Relaxed structures: Pm-3m PdCu3(100) on Pnma SrH2(100)

2 cells of PdCu3(100) on 1 of SrH2(100), with [010] along [010]; the film is strained by +4.5% and −0.6% in the plane and −2.1% along its normal. The learned potential PET-MAD placed the film on the substrate, for up to three pairs of terminations. DFT then relaxed up to 6 Å on each side of the interface, with the rest of the substrate held and the rest of the film rigid, and the same atoms of each slab alone.

The interface (24 Cu, 24 H, 8 Pd and 12 Sr atoms), relaxed in r2SCAN+rVV10:
68
Lattice="3.8313 0 0 0 7.2865 0 0 0 46.08" pbc="T T F"
H 2.877 4.979 7.063
H 2.879 0.625 7.337
Sr 0.965 6.364 7.933
Sr 2.877 2.851 8.284
H 0.959 4.082 8.875
H 0.962 1.266 9.521
H 2.877 5.961 9.905
H 2.876 3.109 10.69
Sr 0.961 4.469 11.26
Sr 2.876 0.79 11.351
H 0.96 6.769 11.997
H 0.958 2.345 12.723
H 2.874 4.941 13.061
H 2.874 0.518 13.813
Sr 0.958 6.466 14.406
Sr 2.874 2.823 14.539
H 0.958 4.161 15.131
H 0.958 1.298 15.883
H 2.874 5.988 16.221
H 2.874 3.125 16.973
Sr 0.958 4.463 17.565
Sr 2.874 0.82 17.698
H 0.958 6.769 18.291
H 0.958 2.345 19.043
H 2.874 4.941 19.38
H 2.873 0.521 20.134
Sr 0.958 6.474 20.719
Sr 2.873 2.836 20.828
H 0.958 4.176 21.415
H 0.959 1.281 22.216
H 2.874 6.014 22.592
H 2.874 3.17 23.208
Sr 0.959 4.455 23.865
Sr 2.875 0.883 24.004
H 0.96 6.735 24.795
H 0.96 2.23 24.975
Pd 0.963 6.43 26.482
Pd 0.963 2.72 26.569
Cu 2.879 4.581 26.662
Cu 2.88 0.946 26.933
Cu 2.879 2.844 28.425
Cu 0.964 4.601 28.352
Cu 2.879 6.333 28.406
Cu 0.964 0.91 28.451
Cu 2.88 0.937 30.184
Pd 0.964 2.782 30.178
Cu 2.88 4.586 30.225
Pd 0.964 6.379 30.195
Cu 0.964 0.939 31.982
Cu 2.88 2.761 31.982
Cu 0.964 4.583 31.982
Cu 2.88 6.404 31.982
Cu 2.88 0.939 33.776
Pd 0.964 2.761 33.776
Cu 2.88 4.583 33.776
Pd 0.964 6.404 33.776
Cu 0.954 0.94 35.541
Cu 2.877 2.76 35.538
Cu 0.954 4.583 35.541
Cu 2.877 6.403 35.538
Cu 2.874 0.939 37.319
Pd 0.961 2.761 37.327
Cu 2.874 4.582 37.319
Pd 0.961 6.404 37.327
Cu 2.876 2.759 39.028
Cu 2.876 6.402 39.028
Cu 0.959 0.94 39.065
Cu 0.959 4.583 39.065

The slab of Pnma SrH2(100) alone (24 H and 12 Sr atoms), relaxed in r2SCAN+rVV10:
36
Lattice="3.8313 0 0 0 7.2865 0 0 0 32" pbc="T T F"
H 2.877 4.979 7.009
H 2.879 0.625 7.283
Sr 0.965 6.364 7.878
Sr 2.877 2.851 8.23
H 0.959 4.082 8.821
H 0.962 1.266 9.466
H 2.877 5.961 9.85
H 2.876 3.109 10.635
Sr 0.961 4.469 11.205
Sr 2.876 0.79 11.297
H 0.96 6.769 11.943
H 0.958 2.345 12.669
H 2.874 4.941 13.007
H 2.874 0.518 13.759
Sr 0.958 6.466 14.351
Sr 2.874 2.823 14.484
H 0.958 4.161 15.077
H 0.958 1.298 15.829
H 2.874 5.988 16.166
H 2.874 3.125 16.918
Sr 0.958 4.463 17.511
Sr 2.874 0.82 17.644
H 0.958 6.769 18.236
H 0.958 2.345 18.988
H 2.874 4.941 19.326
H 2.871 0.521 20.063
Sr 0.954 6.494 20.681
Sr 2.871 2.821 20.779
H 0.955 4.179 21.362
H 0.954 1.332 22.154
H 2.869 6 22.538
H 2.869 3.193 23.18
Sr 0.953 4.424 23.753
Sr 2.869 0.91 24.104
H 0.953 6.651 24.724
H 0.953 2.306 24.985

The strained slab of Pm-3m PdCu3(100) alone (24 Cu and 8 Pd atoms), relaxed in r2SCAN+rVV10:
32
Lattice="3.8313 0 0 0 7.2865 0 0 0 25.6" pbc="T T F"
Pd 0.965 2.768 6.579
Pd 0.965 6.411 6.579
Cu 2.88 0.946 6.696
Cu 2.88 4.589 6.696
Cu 0.965 0.946 8.353
Cu 2.881 2.767 8.364
Cu 0.964 4.589 8.353
Cu 2.881 6.411 8.364
Cu 2.881 0.946 10.149
Cu 2.881 4.589 10.15
Pd 0.965 2.768 10.157
Pd 0.965 6.411 10.157
Cu 0.966 0.946 11.931
Cu 2.881 2.768 11.931
Cu 0.966 4.589 11.931
Cu 2.881 6.411 11.931
Cu 2.881 0.946 13.725
Pd 0.966 2.768 13.725
Cu 2.881 4.589 13.725
Pd 0.966 6.411 13.725
Cu 0.956 0.946 15.49
Cu 2.879 2.766 15.487
Cu 0.956 4.59 15.49
Cu 2.879 6.41 15.487
Cu 2.876 0.945 17.268
Pd 0.962 2.767 17.276
Cu 2.876 4.588 17.268
Pd 0.962 6.411 17.276
Cu 0.961 0.946 19.014
Cu 2.878 2.766 18.977
Cu 0.961 4.589 19.014
Cu 2.878 6.409 18.977

The interface (24 Cu, 24 H, 8 Pd and 12 Sr atoms), relaxed in r2SCAN+rVV10:
68
Lattice="3.8313 0 0 0 7.2865 0 0 0 46.08" pbc="T T F"
H 2.877 4.979 7.053
H 2.879 0.625 7.327
Sr 0.965 6.364 7.922
Sr 2.877 2.851 8.274
H 0.959 4.082 8.864
H 0.962 1.266 9.51
H 2.877 5.961 9.894
H 2.876 3.109 10.679
Sr 0.961 4.469 11.249
Sr 2.876 0.79 11.341
H 0.96 6.769 11.986
H 0.958 2.345 12.713
H 2.874 4.941 13.051
H 2.874 0.518 13.803
Sr 0.958 6.466 14.395
Sr 2.874 2.823 14.528
H 0.958 4.161 15.121
H 0.958 1.298 15.872
H 2.874 5.988 16.21
H 2.874 3.125 16.962
Sr 0.958 4.463 17.555
Sr 2.874 0.82 17.688
H 0.958 6.769 18.28
H 0.958 2.345 19.032
H 2.874 4.941 19.37
H 2.872 0.508 20.115
Sr 0.956 6.46 20.707
Sr 2.871 2.817 20.816
H 0.955 4.158 21.399
H 0.954 1.253 22.189
H 2.87 5.981 22.582
H 2.869 3.128 23.198
Sr 0.953 4.404 23.845
Sr 2.868 0.837 23.998
H 0.951 6.657 24.823
H 0.952 2.203 24.924
Cu 0.946 6.314 26.44
Cu 0.946 2.562 26.495
Cu 2.861 4.46 26.645
Cu 2.86 0.784 26.869
Pd 0.945 4.441 28.306
Pd 0.944 0.782 28.438
Cu 2.861 2.651 28.401
Cu 2.861 6.219 28.406
Cu 2.86 0.79 30.191
Cu 0.945 2.643 30.168
Cu 2.86 4.432 30.17
Cu 0.945 6.221 30.176
Pd 0.944 0.789 31.964
Cu 2.86 2.611 31.964
Pd 0.944 4.432 31.964
Cu 2.86 6.254 31.964
Cu 2.86 0.789 33.757
Cu 0.944 2.611 33.757
Cu 2.86 4.432 33.757
Cu 0.944 6.254 33.757
Pd 0.944 0.789 35.523
Cu 2.858 2.61 35.519
Pd 0.944 4.432 35.523
Cu 2.858 6.253 35.519
Cu 2.858 0.787 37.299
Cu 0.947 2.611 37.313
Cu 2.858 4.43 37.299
Cu 0.947 6.254 37.313
Cu 2.86 2.609 38.944
Cu 2.86 6.252 38.944
Pd 0.942 0.79 39.102
Pd 0.942 4.433 39.102

The strained slab of Pm-3m PdCu3(100) alone (24 Cu and 8 Pd atoms), relaxed in r2SCAN+rVV10:
32
Lattice="3.8313 0 0 0 7.2865 0 0 0 25.6" pbc="T T F"
Cu 0.945 2.591 6.541
Cu 0.945 6.234 6.541
Cu 2.861 0.769 6.577
Cu 2.861 4.412 6.577
Pd 0.945 0.769 8.285
Cu 2.861 2.591 8.292
Pd 0.945 4.412 8.285
Cu 2.861 6.234 8.292
Cu 2.862 0.769 10.081
Cu 0.945 2.591 10.079
Cu 2.862 4.412 10.081
Cu 0.945 6.234 10.079
Pd 0.947 0.769 11.875
Cu 2.862 2.591 11.875
Pd 0.947 4.412 11.875
Cu 2.862 6.234 11.875
Cu 2.862 0.769 13.669
Cu 0.947 2.591 13.669
Cu 2.862 4.412 13.669
Cu 0.947 6.234 13.669
Pd 0.946 0.769 15.435
Cu 2.861 2.59 15.431
Pd 0.946 4.412 15.435
Cu 2.861 6.233 15.431
Cu 2.86 0.767 17.211
Cu 0.95 2.591 17.224
Cu 2.86 4.41 17.211
Cu 0.95 6.234 17.224
Cu 2.862 2.589 18.855
Cu 2.862 6.232 18.855
Pd 0.944 0.77 19.013
Pd 0.944 4.413 19.013
